Relaxed structures: NaTaO3/AgTaO3 on SrTiO3(001)

Each layer is strained to the substrate's lattice, and an alloy is one ordered cell. In a superlattice, the layers' middles were held while the interfaces relaxed.

A superlattice of the two layers (Ag11Na13O72Ta24), relaxed in r2SCAN:
120
Lattice="5.524 0 0 0 5.524 0 0 0.3766 46.9134" pbc="T T T"
Ta 5.518 0.075 0.004
Ta 2.769 2.837 0.004
O 3.922 1.151 0.203
O 4.365 3.913 0.203
O 0.31 0.026 1.974
Ag 2.749 0.039 1.968
Ag 0.014 2.801 1.968
O 2.452 2.788 1.974
O 4.34 1.64 3.732
O 3.947 4.402 3.732
Ta 0.001 0.063 3.944
Ta 2.761 2.825 3.944
O 1.579 1.249 4.156
O 1.183 4.011 4.156
Ag 2.776 0.099 5.916
O 5.238 0.101 5.916
O 3.048 2.863 5.916
Ag 5.51 2.862 5.916
O 1.178 1.719 7.688
O 1.584 4.481 7.688
Ta 0 0.137 7.888
Ta 2.762 2.899 7.888
O 3.94 1.316 8.088
O 4.346 4.078 8.088
O 0.28 0.171 9.86
Ag 2.748 0.171 9.86
Ag 0.014 2.933 9.86
O 2.482 2.933 9.86
O 4.346 1.788 11.632
O 3.94 4.55 11.632
Ta 0 0.205 11.832
Ta 2.762 2.967 11.832
O 1.584 1.385 12.032
O 1.178 4.147 12.032
Ag 2.776 0.24 13.804
O 5.244 0.24 13.804
O 3.042 3.002 13.804
Ag 5.51 3.002 13.804
O 1.18 1.855 15.576
O 1.58 4.615 15.567
Ta 0.003 0.277 15.778
Ta 2.764 3.039 15.775
O 3.942 1.456 15.984
O 4.343 4.217 15.98
O 0.295 0.298 17.748
Ag 2.748 0.3 17.749
O 2.465 3.08 17.747
Ag 0.013 3.07 17.754
O 4.346 1.926 19.505
O 3.93 4.703 19.531
Ta 5.511 0.309 19.722
Ta 2.755 3.061 19.716
O 1.58 1.532 19.954
O 1.216 4.322 19.967
Na 2.779 0.266 21.637
O 5.195 0.375 21.677
O 3.084 3.14 21.675
Ag 5.513 3.11 21.686
O 1.187 1.965 23.406
O 1.598 4.745 23.414
Ta 0.022 0.303 23.631
Ta 2.762 3.068 23.638
O 3.955 1.583 23.894
O 4.319 4.361 23.914
Na 2.795 0.21 25.566
O 0.362 0.468 25.572
Na 5.501 2.97 25.573
O 2.397 3.217 25.572
O 3.956 1.578 27.247
O 4.329 4.341 27.243
Ta 0.007 0.346 27.511
Ta 2.76 3.106 27.512
O 1.194 1.947 27.78
O 1.567 4.709 27.775
O 5.148 0.317 29.453
Na 2.745 0.476 29.454
O 3.138 3.081 29.453
Na 0.018 3.239 29.455
O 1.205 1.932 31.122
O 1.557 4.694 31.122
Ta 0 0.377 31.393
Ta 2.762 3.139 31.393
O 3.967 1.583 31.664
O 4.319 4.345 31.664
O 0.379 0.442 33.333
Na 5.501 3.023 33.333
O 2.383 3.204 33.333
Na 2.785 5.785 33.333
O 3.967 1.583 35.002
O 4.319 4.345 35.002
Ta 0 0.377 35.273
Ta 2.762 3.139 35.273
O 1.205 1.932 35.544
O 1.557 4.694 35.544
O 5.145 0.311 37.213
Na 2.739 0.492 37.213
O 3.141 3.073 37.213
Na 0.023 3.254 37.213
O 1.206 1.929 38.886
O 1.556 4.691 38.886
Ta 5.52 0.398 39.153
Ta 2.767 3.16 39.154
O 3.964 1.578 39.421
O 4.322 4.34 39.421
O 0.37 0.433 41.096
Na 5.514 3.059 41.095
O 2.392 3.195 41.096
Na 2.773 5.821 41.095
O 3.953 1.57 42.778
O 4.333 4.332 42.777
Ta 5.519 0.42 43.038
Ta 2.768 3.181 43.038
O 1.192 1.944 43.3
O 1.57 4.706 43.3
Na 2.739 0.553 44.976
O 3.119 3.06 44.979
Na 0.024 3.315 44.976
O 5.168 5.822 44.979
O 1.197 1.929 46.635
O 1.565 4.691 46.635
